Relaxed structures from a DFT study of the 90° Shockley partial in ZnSe (F-43m)

They can include metastable forms and reference structures, such as a clean host or a free molecule. Learned potentials proposed many of the starting structures, and made any amorphous part.

A clean dipole's atoms and cell (144 Se and 144 Zn atoms), relaxed in r2SCAN:
288
Lattice="19.738 -19.7197 -0.0008 21.876 19.7197 -0.0007 0 0 8.0139" pbc="T T T"
Se 20.52 -16.859 0.009
Zn 22.771 -15.991 0.009
Se 15.699 -13.618 0.009
Se 22.672 -13.547 0.009
Zn 17.994 -12.789 0.009
Zn 24.924 -12.64 0.009
Se 11.024 -10.341 0.01
Se 17.99 -10.311 0.009
Se 24.918 -10.216 0.009
Zn 13.338 -9.53 0.009
Zn 20.297 -9.476 0.009
Zn 27.213 -9.357 0.009
Se 13.375 -7.013 0.01
Se 20.338 -7.013 0.009
Se 27.229 -6.941 0.009
Zn 8.672 -6.219 0.01
Zn 15.716 -6.237 0.009
Zn 22.655 -6.155 0.009
Zn 29.554 -6.114 0.009
Se 36.355 -3.791 0.008
Se 8.609 -3.703 0.01
Se 15.82 -3.744 0.01
Se 22.751 -3.706 0.009
Se 29.588 -3.708 0.009
Zn 10.939 -2.99 0.01
Zn 3.888 -2.914 0.01
Zn 18.186 -2.918 0.01
Zn 25.088 -2.84 0.009
Zn 31.912 -2.827 0.009
Se 18.428 -0.456 0.01
Se 32.147 -0.475 0.009
Se 38.43 -0.464 0.008
Se 3.594 -0.449 0.01
Se 10.506 -0.416 0.009
Se 25.298 -0.398 0.01
Zn 36.003 0.225 0.008
Zn 1.218 0.423 0.01
Zn 20.795 0.413 0.009
Zn 27.666 0.433 0.009
Zn 8.077 0.545 0.01
Zn 14.49 0.662 0.01
Se 35.371 2.738 0.009
Se 7.612 2.94 0.01
Se 21.103 2.854 0.01
Se 28.09 2.88 0.009
Se 14.285 3.012 0.009
Zn 30.538 3.609 0.009
Zn 37.648 3.608 0.008
Zn 23.462 3.705 0.009
Zn 16.658 3.781 0.01
Zn 9.783 3.963 0.009
Se 30.537 6.118 0.009
Se 16.684 6.193 0.01
Se 23.56 6.162 0.01
Se 9.802 6.342 0.01
Zn 32.899 6.845 0.009
Zn 19.013 7.005 0.01
Zn 25.9 6.975 0.009
Zn 12.121 7.114 0.01
Se 19.012 9.432 0.01
Se 25.926 9.446 0.009
Se 12.098 9.513 0.01
Zn 28.251 10.237 0.009
Zn 14.425 10.295 0.01
Zn 21.317 10.271 0.009
Se 14.387 12.694 0.01
Se 21.28 12.711 0.009
Se 28.233 12.726 0.009
Zn 16.682 13.53 0.009
Zn 23.569 13.538 0.009
Se 23.485 15.993 0.009
Zn 18.852 16.82 0.009
Se 17.037 -16.88 2.013
Zn 19.311 -16.04 2.014
Se 19.203 -13.578 2.013
Se 26.108 -13.465 2.003
Zn 14.473 -12.861 2.014
Zn 21.484 -12.733 2.013
Se 14.498 -10.342 2.015
Se 21.467 -10.28 2.013
Se 28.366 -10.175 2.013
Zn 9.872 -9.511 2.015
Zn 16.812 -9.521 2.014
Zn 23.758 -9.41 2.015
Zn 30.685 -9.375 2.011
Se 9.877 -6.983 2.013
Se 16.861 -7.032 2.018
Se 23.791 -6.97 2.014
Se 30.67 -6.973 2.012
Zn 12.206 -6.199 2.003
Zn 19.191 -6.208 2.013
Zn 32.992 -6.166 2.012
Zn 26.105 -6.108 2.013
Se 32.966 -3.786 2.012
Se 5.103 -3.712 2.021
Se 12.254 -3.657 1.976
Se 19.295 -3.739 2.015
Se 26.18 -3.678 2.013
Zn 14.654 -2.953 1.99
Zn 7.404 -2.934 2.034
Zn 21.642 -2.883 2.014
Zn 35.243 -2.866 2.012
Zn 28.522 -2.838 2.013
Se 14.979 -0.456 2.034
Se 35.006 -0.513 2.011
Se 7.062 -0.427 1.989
Se 21.874 -0.432 2.01
Se 28.693 -0.412 2.013
Zn 31.122 0.244 2.013
Zn 4.631 0.443 1.991
Zn 17.396 0.408 2.03
Zn 24.228 0.438 2.012
Zn 39.425 0.398 2.013
Zn 10.973 0.767 2.019
Se 17.671 2.846 2.011
Se 31.654 2.78 2.012
Se 4.22 2.875 2.008
Se 24.573 2.883 2.013
Se 10.929 3.111 2.006
Zn 34.092 3.411 2.012
Zn 20.022 3.703 2.014
Zn 26.964 3.688 2.013
Zn 6.418 3.843 1.976
Se 34.051 6.001 2.012
Se 20.11 6.145 2.014
Se 27.039 6.165 2.013
Se 13.248 6.274 2.017
Zn 29.397 6.935 2.013
Zn 15.582 7.047 2.018
Zn 22.436 6.988 2.014
Zn 8.634 7.143 2.013
Se 22.46 9.439 2.014
Se 29.416 9.435 2.013
Se 15.562 9.454 2.015
Zn 17.875 10.271 2.014
Zn 24.773 10.261 2.014
Se 17.834 12.686 2.013
Se 24.749 12.726 2.014
Zn 20.112 13.543 2.013
Zn 27.052 13.527 2.016
Se 20.033 15.975 2.012
Zn 22.288 16.828 2.011
Se 22.068 19.282 2.017
Zn 13.258 3.884 2.052
Se 20.529 -16.858 4.016
Zn 22.783 -15.993 4.016
Se 15.699 -13.62 4.016
Se 22.675 -13.549 4.016
Zn 17.994 -12.791 4.016
Zn 24.934 -12.66 4.016
Se 11.026 -10.342 4.017
Se 17.992 -10.314 4.016
Se 24.921 -10.23 4.016
Zn 13.337 -9.517 4.016
Zn 20.296 -9.475 4.016
Zn 27.212 -9.357 4.016
Se 13.363 -6.994 4.017
Se 20.339 -7.013 4.016
Se 27.229 -6.941 4.016
Zn 8.706 -6.164 4.017
Zn 15.705 -6.219 4.016
Zn 22.655 -6.153 4.016
Zn 29.554 -6.116 4.016
Se 36.355 -3.791 4.016
Se 15.785 -3.722 4.017
Se 22.754 -3.704 4.016
Se 29.587 -3.709 4.016
Se 8.715 -3.617 4.017
Zn 11.096 -2.975 4.017
Zn 3.877 -2.898 4.017
Zn 18.166 -2.928 4.016
Zn 25.09 -2.839 4.016
Zn 31.911 -2.828 4.016
Se 18.451 -0.467 4.017
Se 32.147 -0.476 4.016
Se 38.426 -0.465 4.015
Se 3.625 -0.428 4.017
Se 11.518 -0.41 4.016
Se 25.296 -0.397 4.016
Zn 35.999 0.225 4.015
Zn 1.238 0.424 4.017
Zn 20.812 0.414 4.017
Zn 27.664 0.433 4.016
Zn 13.935 0.494 4.016
Zn 7.49 0.7 4.017
Se 35.37 2.738 4.016
Se 14.275 2.9 4.017
Se 21.106 2.856 4.017
Se 28.09 2.879 4.016
Se 7.568 3.059 4.017
Zn 30.539 3.608 4.016
Zn 37.646 3.607 4.015
Zn 16.629 3.733 4.017
Zn 23.465 3.708 4.016
Zn 9.82 3.944 4.016
Se 30.538 6.117 4.016
Se 16.672 6.158 4.017
Se 23.565 6.166 4.016
Se 9.797 6.33 4.017
Zn 32.901 6.844 4.016
Zn 18.999 6.992 4.016
Zn 25.905 6.982 4.016
Zn 12.114 7.121 4.017
Se 19.007 9.422 4.016
Se 12.095 9.518 4.017
Se 25.938 9.456 4.016
Zn 14.423 10.298 4.017
Zn 21.311 10.267 4.016
Zn 28.264 10.257 4.016
Se 14.386 12.696 4.017
Se 21.278 12.709 4.016
Se 28.264 12.755 4.016
Zn 16.682 13.531 4.016
Zn 23.566 13.539 4.016
Se 23.48 15.996 4.016
Zn 18.853 16.819 4.016
Se 17.037 -16.88 6.019
Zn 19.31 -16.04 6.018
Se 19.203 -13.578 6.019
Se 26.108 -13.465 6.029
Zn 14.473 -12.861 6.019
Zn 21.484 -12.733 6.019
Se 14.498 -10.342 6.018
Se 21.467 -10.28 6.019
Se 28.366 -10.175 6.019
Zn 9.872 -9.51 6.018
Zn 16.812 -9.521 6.018
Zn 23.758 -9.41 6.017
Zn 30.685 -9.375 6.021
Se 9.877 -6.983 6.02
Se 16.861 -7.032 6.015
Se 23.791 -6.971 6.019
Se 30.67 -6.973 6.02
Zn 12.206 -6.199 6.03
Zn 19.191 -6.208 6.02
Zn 32.992 -6.166 6.02
Zn 26.105 -6.108 6.02
Se 32.966 -3.786 6.02
Se 5.103 -3.712 6.013
Se 19.295 -3.739 6.017
Se 26.18 -3.678 6.02
Zn 14.654 -2.953 6.043
Zn 7.403 -2.934 6
Zn 21.642 -2.883 6.019
Zn 35.243 -2.865 6.019
Zn 28.522 -2.838 6.02
Se 14.979 -0.456 5.999
Se 35.006 -0.513 6.019
Se 7.062 -0.427 6.045
Se 21.875 -0.432 6.023
Se 28.692 -0.412 6.019
Zn 31.122 0.244 6.019
Zn 4.631 0.443 6.043
Zn 17.396 0.408 6.003
Zn 24.228 0.438 6.021
Zn 39.425 0.398 6.017
Zn 10.973 0.767 6.013
Se 17.671 2.846 6.022
Se 31.654 2.78 6.02
Se 4.22 2.875 6.026
Se 24.573 2.883 6.02
Se 10.929 3.111 6.027
Zn 34.092 3.411 6.019
Zn 20.022 3.703 6.019
Zn 26.964 3.688 6.019
Zn 13.258 3.884 5.981
Se 34.051 6.001 6.02
Se 20.11 6.145 6.019
Se 27.039 6.165 6.02
Se 13.248 6.274 6.017
Zn 29.397 6.935 6.019
Zn 15.582 7.047 6.015
Zn 22.436 6.988 6.019
Zn 8.634 7.143 6.021
Se 22.46 9.439 6.019
Se 29.416 9.435 6.019
Se 15.562 9.454 6.019
Zn 17.875 10.271 6.019
Zn 24.773 10.261 6.018
Se 17.834 12.686 6.02
Se 24.749 12.726 6.018
Zn 20.112 13.543 6.02
Zn 27.052 13.527 6.016
Se 20.033 15.975 6.02
Zn 22.288 16.828 6.021
Se 22.068 19.282 6.016
Se 12.254 -3.657 6.057
Zn 6.418 3.843 6.058

A clean dipole's atoms and cell (144 Se and 144 Zn atoms), relaxed in r2SCAN:
288
Lattice="19.608 -19.7266 -0.0007 21.9889 19.7266 -0.0006 0 0 8.0139" pbc="T T T"
Se 18.43 -16.856 1.999
Zn 20.699 -16.013 1.999
Se 13.603 -13.604 2
Se 20.588 -13.563 2
Zn 15.904 -12.786 2
Zn 22.862 -12.707 1.999
Se 15.9 -10.303 2
Se 22.838 -10.267 2
Se 29.737 -10.176 1.999
Zn 11.243 -9.508 2
Zn 18.212 -9.482 2
Zn 25.12 -9.376 1.999
Se 11.271 -6.979 2
Se 18.251 -7.013 2
Se 25.141 -6.956 2
Se 32.035 -6.998 1.999
Zn 6.588 -6.218 2
Zn 13.613 -6.217 2
Zn 20.576 -6.173 2
Zn 34.33 -6.157 1.999
Zn 27.46 -6.113 1.999
Se 34.272 -3.76 1.999
Se 6.536 -3.714 2
Se 13.703 -3.705 2
Se 20.675 -3.717 2
Se 27.503 -3.707 2
Zn 8.852 -2.972 2
Zn 16.091 -2.919 2
Zn 36.513 -2.877 1.999
Zn 23.015 -2.848 2
Zn 29.827 -2.823 1.999
Se 16.389 -0.451 2
Se 30.088 -0.476 2
Se 1.59 -0.434 2
Se 8.531 -0.41 2
Se 23.249 -0.405 2
Se 36.381 -0.44 1.999
Zn 33.962 0.243 1.999
Zn 6.048 0.447 2
Zn 18.777 0.425 2
Zn 25.624 0.436 2
Zn 40.822 0.425 1.999
Zn 12.447 0.749 2
Se 33.376 2.761 1.999
Se 5.677 2.881 2
Se 19.12 2.861 2
Se 26.092 2.877 2
Se 12.354 3.09 2
Zn 28.547 3.612 2
Zn 35.657 3.627 1.999
Zn 21.485 3.715 2
Zn 14.727 3.839 2
Zn 7.827 3.944 2
Se 28.556 6.119 2
Se 14.729 6.242 2
Se 21.587 6.17 2
Se 7.841 6.33 2
Zn 30.919 6.852 1.999
Zn 17.061 7.046 2
Zn 23.929 6.983 2
Zn 10.136 7.156 2
Se 30.926 9.383 1.999
Se 17.05 9.467 2
Se 23.956 9.451 2
Zn 26.282 10.242 1.999
Zn 12.456 10.333 2
Zn 19.357 10.299 2
Se 19.316 12.735 2
Se 26.265 12.725 1.999
Zn 21.607 13.559 2
Se 21.523 16.011 1.999
Zn 23.801 16.829 1.999
Se 21.88 -16.86 4.003
Zn 17.217 -16.041 4.003
Se 17.111 -13.574 4.003
Se 24.035 -13.541 4.003
Zn 19.402 -12.747 4.003
Zn 26.273 -12.598 4.003
Se 12.405 -10.325 4.003
Se 19.38 -10.288 4.003
Se 26.274 -10.191 4.003
Zn 14.721 -9.513 4.003
Zn 21.681 -9.443 4.003
Zn 28.581 -9.362 4.003
Se 7.787 -6.997 4.003
Se 14.769 -7.014 4.003
Se 21.709 -6.995 4.003
Se 28.579 -6.962 4.003
Zn 10.1 -6.178 4.003
Zn 17.105 -6.208 4.003
Zn 24.02 -6.122 4.003
Zn 30.9 -6.148 4.003
Se 30.886 -3.769 4.003
Se 17.21 -3.732 4.003
Se 24.101 -3.689 4.003
Se 10.127 -3.62 4.003
Zn 12.522 -2.979 4.003
Zn 5.304 -2.925 4.004
Zn 19.57 -2.891 4.003
Zn 26.442 -2.838 4.003
Zn 33.16 -2.834 4.002
Se 32.948 -0.48 4.002
Se 5.032 -0.444 4.004
Se 12.894 -0.435 4.003
Se 19.828 -0.436 4.003
Se 26.64 -0.413 4.003
Se 39.764 -0.421 4.002
Zn 29.076 0.252 4.003
Zn 2.646 0.428 4.004
Zn 15.382 0.441 4.003
Zn 22.192 0.438 4.003
Zn 37.393 0.414 4.002
Zn 8.923 0.795 4.004
Se 29.656 2.782 4.003
Se 15.701 2.875 4.003
Se 22.579 2.879 4.003
Se 36.921 2.862 4.002
Se 9.006 3.133 4.004
Zn 32.097 3.423 4.003
Zn 18.061 3.728 4.003
Zn 24.975 3.691 4.003
Zn 4.513 3.751 4.004
Zn 11.288 3.964 4.004
Se 32.069 6.012 4.003
Se 18.144 6.167 4.003
Se 25.06 6.165 4.003
Se 11.288 6.342 4.003
Zn 27.419 6.936 4.003
Zn 34.365 6.877 4.003
Zn 20.473 7.007 4.003
Zn 13.624 7.101 4.003
Se 27.441 9.431 4.003
Se 13.601 9.502 4.003
Se 20.491 9.454 4.003
Zn 29.773 10.21 4.003
Zn 15.916 10.313 4.003
Zn 22.806 10.272 4.003
Se 15.874 12.725 4.003
Se 22.777 12.732 4.003
Zn 25.08 13.531 4.003
Zn 18.155 13.574 4.003
Se 18.08 16.004 4.003
Se 25.002 16.002 4.003
Zn 20.34 16.852 4.003
Se 18.43 -16.856 6.006
Zn 20.699 -16.013 6.006
Se 13.603 -13.604 6.007
Se 20.588 -13.563 6.007
Zn 15.904 -12.786 6.007
Zn 22.862 -12.707 6.006
Se 15.9 -10.303 6.007
Se 22.838 -10.267 6.006
Se 29.737 -10.176 6.006
Zn 11.243 -9.508 6.007
Zn 18.212 -9.482 6.007
Zn 25.12 -9.376 6.006
Se 11.271 -6.979 6.007
Se 18.251 -7.013 6.007
Se 25.141 -6.956 6.006
Se 32.035 -6.998 6.006
Zn 6.588 -6.218 6.007
Zn 13.613 -6.217 6.007
Zn 20.576 -6.173 6.007
Zn 34.33 -6.157 6.006
Zn 27.46 -6.113 6.006
Se 34.272 -3.76 6.006
Se 6.536 -3.714 6.007
Se 13.703 -3.705 6.007
Se 20.675 -3.717 6.007
Se 27.503 -3.707 6.006
Zn 8.852 -2.972 6.007
Zn 16.091 -2.919 6.007
Zn 36.513 -2.876 6.006
Zn 23.015 -2.848 6.007
Zn 29.827 -2.823 6.006
Se 16.389 -0.451 6.007
Se 30.088 -0.476 6.007
Se 1.59 -0.434 6.007
Se 8.531 -0.41 6.007
Se 23.249 -0.405 6.007
Se 36.381 -0.44 6.006
Zn 33.962 0.243 6.006
Zn 6.048 0.447 6.007
Zn 18.777 0.425 6.007
Zn 25.624 0.436 6.007
Zn 40.823 0.425 6.006
Zn 12.447 0.749 6.007
Se 33.376 2.761 6.006
Se 5.677 2.881 6.007
Se 19.12 2.861 6.007
Se 26.092 2.877 6.007
Se 12.354 3.09 6.007
Zn 28.547 3.612 6.006
Zn 35.657 3.627 6.006
Zn 21.485 3.715 6.007
Zn 14.727 3.839 6.007
Zn 7.827 3.944 6.007
Se 28.556 6.119 6.006
Se 14.729 6.242 6.007
Se 21.587 6.17 6.007
Se 7.841 6.33 6.007
Zn 30.919 6.852 6.006
Zn 17.061 7.046 6.007
Zn 23.929 6.983 6.007
Zn 10.136 7.156 6.007
Se 30.926 9.383 6.006
Se 17.05 9.467 6.007
Se 23.956 9.451 6.007
Zn 26.282 10.242 6.007
Zn 12.456 10.333 6.007
Zn 19.357 10.299 6.007
Se 19.316 12.735 6.007
Se 26.265 12.725 6.006
Zn 21.607 13.559 6.007
Se 21.523 16.011 6.007
Zn 23.801 16.829 6.006
Se 21.88 -16.86 8.01
Zn 17.217 -16.041 8.01
Se 17.111 -13.574 8.01
Se 24.035 -13.541 8.01
Zn 19.402 -12.747 8.01
Zn 26.273 -12.598 8.01
Se 12.405 -10.325 8.01
Se 19.38 -10.288 8.01
Se 26.274 -10.191 8.01
Zn 14.721 -9.513 8.01
Zn 21.681 -9.443 8.01
Zn 28.581 -9.362 8.01
Se 7.787 -6.997 8.01
Se 14.769 -7.014 8.01
Se 21.709 -6.995 8.01
Se 28.579 -6.962 8.01
Zn 10.1 -6.178 8.01
Zn 17.105 -6.208 8.01
Zn 24.02 -6.122 8.01
Zn 30.9 -6.148 8.01
Se 30.886 -3.769 8.01
Se 17.21 -3.732 8.01
Se 24.101 -3.689 8.01
Se 10.127 -3.62 8.01
Zn 12.522 -2.979 8.01
Zn 5.304 -2.925 8.01
Zn 19.57 -2.891 8.01
Zn 26.442 -2.838 8.01
Zn 33.16 -2.834 8.009
Se 32.948 -0.48 8.009
Se 5.032 -0.444 8.011
Se 12.894 -0.435 8.011
Se 19.828 -0.436 8.01
Se 26.641 -0.413 8.01
Se 39.764 -0.421 8.009
Zn 29.076 0.253 8.01
Zn 2.646 0.428 8.011
Zn 15.382 0.441 8.01
Zn 22.192 0.438 8.01
Zn 37.393 0.414 8.009
Zn 8.923 0.795 8.01
Se 29.656 2.782 8.01
Se 15.701 2.875 8.01
Se 22.579 2.879 8.01
Se 36.921 2.862 8.009
Se 9.006 3.133 8.01
Zn 32.097 3.423 8.01
Zn 18.061 3.728 8.01
Zn 24.975 3.691 8.01
Zn 4.513 3.751 8.011
Zn 11.288 3.964 8.01
Se 32.069 6.012 8.01
Se 18.144 6.167 8.01
Se 25.06 6.165 8.01
Se 11.288 6.342 8.01
Zn 27.419 6.936 8.01
Zn 34.365 6.877 8.01
Zn 20.473 7.007 8.01
Zn 13.624 7.101 8.01
Se 27.441 9.431 8.01
Se 13.601 9.502 8.01
Se 20.491 9.454 8.01
Zn 29.773 10.21 8.01
Zn 15.916 10.313 8.01
Zn 22.806 10.272 8.01
Se 15.874 12.725 8.01
Se 22.777 12.732 8.01
Zn 25.08 13.531 8.01
Zn 18.155 13.574 8.01
Se 18.08 16.004 8.01
Se 25.002 16.002 8.01
Zn 20.34 16.852 8.01

A clean dipole's atoms and cell (144 Se and 144 Zn atoms), relaxed in r2SCAN:
288
Lattice="19.6068 -19.7266 -0.0007 21.9917 19.7266 -0.0006 0 0 8.0139" pbc="T T T"
Se 17.681 -13.578 -0.001
Se 24.606 -13.546 -0.001
Zn 12.946 -12.854 -0.001
Zn 19.972 -12.753 -0.001
Zn 26.843 -12.603 -0.002
Se 12.974 -10.329 -0.001
Se 19.95 -10.293 -0.001
Se 26.844 -10.196 -0.002
Zn 15.29 -9.517 -0.001
Zn 22.251 -9.448 -0.001
Zn 29.151 -9.368 -0.002
Se 8.356 -7.001 -0.001
Se 15.339 -7.019 -0.001
Se 22.279 -7.001 -0.001
Se 29.149 -6.967 -0.002
Zn 10.669 -6.182 -0.001
Zn 17.675 -6.213 -0.001
Zn 31.47 -6.153 -0.002
Zn 24.59 -6.128 -0.001
Se 31.456 -3.775 -0.002
Se 17.781 -3.737 -0.001
Se 24.671 -3.695 -0.001
Se 10.696 -3.624 -0.001
Zn 13.092 -2.983 -0.001
Zn 20.141 -2.896 -0.001
Zn 27.013 -2.843 -0.001
Se 5.6 -0.449 -0.001
Se 13.467 -0.44 -0.001
Se 20.399 -0.442 -0.001
Se 27.212 -0.419 -0.001
Zn 29.647 0.247 -0.001
Zn 3.215 0.422 -0.001
Zn 15.955 0.437 -0.001
Zn 22.764 0.433 -0.001
Zn 9.494 0.789 -0.001
Se 30.227 2.777 -0.001
Se 16.274 2.87 -0.001
Se 23.15 2.874 -0.001
Se 9.578 3.128 -0.001
Zn 32.668 3.418 -0.002
Zn 5.084 3.746 -0.001
Zn 18.633 3.724 -0.001
Zn 25.547 3.686 -0.001
Zn 11.86 3.958 -0.001
Se 32.641 6.008 -0.002
Se 18.716 6.163 -0.001
Se 25.631 6.16 -0.001
Se 11.86 6.337 -0.001
Zn 27.99 6.931 -0.001
Zn 21.045 7.002 -0.001
Zn 14.195 7.096 -0.001
Se 21.063 9.45 -0.001
Se 28.013 9.427 -0.001
Se 14.172 9.497 -0.001
Zn 23.377 10.268 -0.001
Zn 25.652 13.526 -0.001
Se 18.652 15.999 -0.001
Se 25.573 15.997 -0.001
Zn 19.401 -19.307 2.002
Se 19 -16.861 2.002
Zn 21.269 -16.019 2.002
Se 14.173 -13.609 2.002
Se 21.158 -13.569 2.002
Zn 16.474 -12.791 2.002
Zn 23.432 -12.712 2.002
Se 16.47 -10.307 2.002
Se 23.408 -10.272 2.002
Zn 11.812 -9.512 2.002
Zn 18.782 -9.487 2.002
Zn 25.69 -9.381 2.002
Se 11.841 -6.983 2.002
Se 18.821 -7.018 2.002
Se 25.711 -6.961 2.002
Se 32.606 -7.003 2.002
Zn 7.157 -6.223 2.003
Zn 14.183 -6.222 2.002
Zn 21.146 -6.178 2.002
Zn 28.03 -6.119 2.002
Se 34.842 -3.765 2.002
Se 7.105 -3.719 2.003
Se 14.273 -3.709 2.002
Se 21.246 -3.723 2.002
Se 28.073 -3.713 2.002
Zn 9.421 -2.977 2.003
Zn 16.662 -2.924 2.002
Zn 23.586 -2.853 2.002
Zn 37.083 -2.881 2.002
Zn 30.397 -2.83 2.002
Se 16.961 -0.456 2.003
Se 30.659 -0.482 2.002
Se 2.159 -0.439 2.003
Se 9.099 -0.414 2.002
Se 23.82 -0.411 2.002
Se 36.951 -0.445 2.001
Zn 34.531 0.239 2.002
Zn 6.617 0.442 2.003
Zn 19.348 0.42 2.002
Zn 26.195 0.431 2.003
Zn 13.021 0.744 2.003
Se 33.948 2.757 2.002
Se 6.249 2.876 2.003
Se 19.692 2.856 2.002
Se 26.663 2.871 2.002
Se 12.926 3.085 2.002
Zn 29.118 3.607 2.002
Zn 36.229 3.622 2.002
Zn 22.057 3.711 2.002
Zn 15.299 3.834 2.003
Zn 8.399 3.938 2.002
Se 29.128 6.114 2.002
Se 15.301 6.236 2.002
Se 22.159 6.165 2.002
Se 8.412 6.325 2.002
Zn 31.491 6.847 2.002
Zn 17.632 7.041 2.002
Zn 24.501 6.978 2.002
Zn 10.707 7.15 2.003
Se 24.528 9.446 2.002
Se 31.498 9.379 2.002
Se 10.701 9.545 2.002
Se 17.621 9.462 2.002
Zn 26.854 10.237 2.002
Zn 13.027 10.328 2.002
Zn 19.928 10.294 2.002
Se 19.888 12.73 2.002
Se 26.836 12.72 2.002
Zn 15.293 13.564 2.002
Zn 22.178 13.555 2.002
Se 22.094 16.006 2.002
Zn 24.372 16.824 2.002
Se 22.449 -16.865 4.005
Zn 17.786 -16.046 4.005
Se 17.681 -13.578 4.006
Se 24.606 -13.546 4.005
Zn 12.946 -12.854 4.006
Zn 19.972 -12.753 4.006
Zn 26.843 -12.603 4.005
Se 12.974 -10.329 4.006
Se 19.95 -10.293 4.006
Se 26.844 -10.196 4.005
Zn 15.29 -9.517 4.006
Zn 22.251 -9.448 4.006
Zn 29.151 -9.368 4.005
Se 8.356 -7.002 4.006
Se 15.339 -7.019 4.006
Se 22.279 -7.001 4.006
Se 29.149 -6.967 4.005
Zn 10.669 -6.182 4.006
Zn 17.675 -6.213 4.006
Zn 31.47 -6.153 4.005
Zn 24.59 -6.128 4.006
Se 31.456 -3.775 4.005
Se 17.781 -3.737 4.006
Se 24.671 -3.695 4.006
Se 10.696 -3.624 4.006
Zn 13.092 -2.983 4.006
Zn 5.873 -2.929 4.006
Zn 20.141 -2.896 4.006
Zn 27.012 -2.843 4.005
Zn 33.73 -2.84 4.005
Se 33.518 -0.485 4.005
Se 5.6 -0.449 4.006
Se 13.467 -0.44 4.006
Se 20.399 -0.442 4.006
Se 27.212 -0.419 4.006
Se 40.334 -0.426 4.005
Zn 29.647 0.247 4.006
Zn 3.215 0.422 4.006
Zn 15.955 0.437 4.006
Zn 22.764 0.433 4.006
Zn 37.963 0.409 4.005
Zn 9.493 0.789 4.006
Se 30.227 2.777 4.005
Se 16.274 2.87 4.006
Se 23.15 2.874 4.006
Se 37.493 2.857 4.005
Se 9.578 3.128 4.006
Zn 32.668 3.418 4.005
Zn 5.084 3.746 4.006
Zn 18.633 3.724 4.006
Zn 25.547 3.686 4.006
Zn 11.86 3.958 4.006
Se 32.641 6.008 4.005
Se 18.716 6.163 4.006
Se 25.631 6.16 4.006
Se 11.86 6.336 4.006
Zn 27.99 6.931 4.006
Zn 21.045 7.002 4.006
Zn 14.195 7.096 4.006
Se 21.063 9.45 4.006
Se 28.013 9.427 4.005
Se 14.172 9.497 4.006
Zn 30.344 10.205 4.005
Zn 16.487 10.308 4.006
Zn 23.377 10.268 4.006
Se 16.445 12.72 4.006
Se 23.348 12.727 4.006
Zn 25.652 13.526 4.006
Zn 18.726 13.57 4.006
Se 18.652 15.999 4.006
Se 25.573 15.997 4.005
Zn 20.911 16.847 4.006
Zn 19.401 -19.307 6.009
Se 19 -16.86 6.009
Zn 21.269 -16.018 6.009
Se 14.173 -13.609 6.009
Se 21.158 -13.568 6.009
Zn 16.474 -12.791 6.009
Zn 23.432 -12.712 6.009
Se 16.47 -10.307 6.009
Se 23.408 -10.272 6.009
Zn 11.812 -9.512 6.009
Zn 18.782 -9.487 6.009
Zn 25.69 -9.381 6.009
Se 11.841 -6.983 6.009
Se 18.821 -7.018 6.009
Se 25.711 -6.961 6.009
Se 32.606 -7.003 6.009
Zn 7.157 -6.223 6.01
Zn 14.183 -6.222 6.009
Zn 21.146 -6.178 6.009
Zn 28.03 -6.119 6.009
Se 34.842 -3.765 6.009
Se 7.105 -3.719 6.01
Se 14.273 -3.709 6.009
Se 21.246 -3.723 6.009
Se 28.073 -3.713 6.009
Zn 9.421 -2.976 6.009
Zn 16.662 -2.924 6.009
Zn 23.586 -2.853 6.009
Zn 37.083 -2.881 6.009
Zn 30.396 -2.83 6.009
Se 16.961 -0.456 6.01
Se 30.658 -0.482 6.009
Se 2.159 -0.439 6.01
Se 9.099 -0.414 6.009
Se 23.82 -0.411 6.009
Se 36.951 -0.445 6.008
Zn 34.532 0.239 6.008
Zn 6.617 0.442 6.01
Zn 19.348 0.42 6.009
Zn 26.195 0.431 6.009
Zn 13.02 0.744 6.01
Se 33.948 2.757 6.009
Se 6.249 2.876 6.01
Se 19.692 2.856 6.009
Se 26.663 2.872 6.009
Se 12.926 3.085 6.009
Zn 29.118 3.607 6.009
Zn 36.229 3.622 6.008
Zn 22.057 3.711 6.009
Zn 15.299 3.834 6.009
Zn 8.399 3.938 6.01
Se 29.128 6.114 6.009
Se 15.301 6.236 6.009
Se 22.159 6.165 6.009
Se 8.412 6.325 6.01
Zn 31.491 6.847 6.009
Zn 17.632 7.041 6.009
Zn 24.501 6.978 6.009
Zn 10.707 7.151 6.01
Se 24.528 9.446 6.009
Se 31.498 9.379 6.009
Se 10.701 9.545 6.009
Se 17.621 9.462 6.009
Zn 26.854 10.237 6.009
Zn 13.027 10.328 6.009
Zn 19.928 10.294 6.009
Se 19.888 12.73 6.009
Se 26.836 12.72 6.009
Zn 15.293 13.564 6.009
Zn 22.178 13.555 6.009
Se 22.094 16.006 6.009
Zn 24.372 16.824 6.009
Se 22.449 -16.865 8.012
Zn 17.786 -16.046 8.012
Zn 5.873 -2.929 8.013
Zn 33.73 -2.84 8.012
Se 33.518 -0.485 8.012
Se 40.334 -0.426 8.012
Zn 37.963 0.409 8.012
Se 37.493 2.857 8.012
Zn 30.344 10.205 8.012
Zn 16.487 10.308 8.013
Se 16.445 12.72 8.013
Se 23.348 12.727 8.012
Zn 18.726 13.57 8.013
Zn 20.911 16.847 8.012

The stacking fault alone (6 Se and 6 Zn atoms), relaxed in r2SCAN:
12
Lattice="3.4701 0 2.0035 2.3134 19.6535 0 0 0 4.007" pbc="T T T"
Zn 2.313 6.963 2.003
Se 2.313 9.417 2.003
Zn 4.627 10.235 2.003
Se 4.627 12.689 2.003
Zn 2.313 16.783 2.003
Se 2.313 19.243 2.003
Zn 1.157 0.414 4.007
Se 1.157 2.873 4.007
Zn 3.47 3.692 4.007
Se 3.47 6.146 4.007
Zn 3.47 13.506 4.007
Se 3.47 15.96 4.007
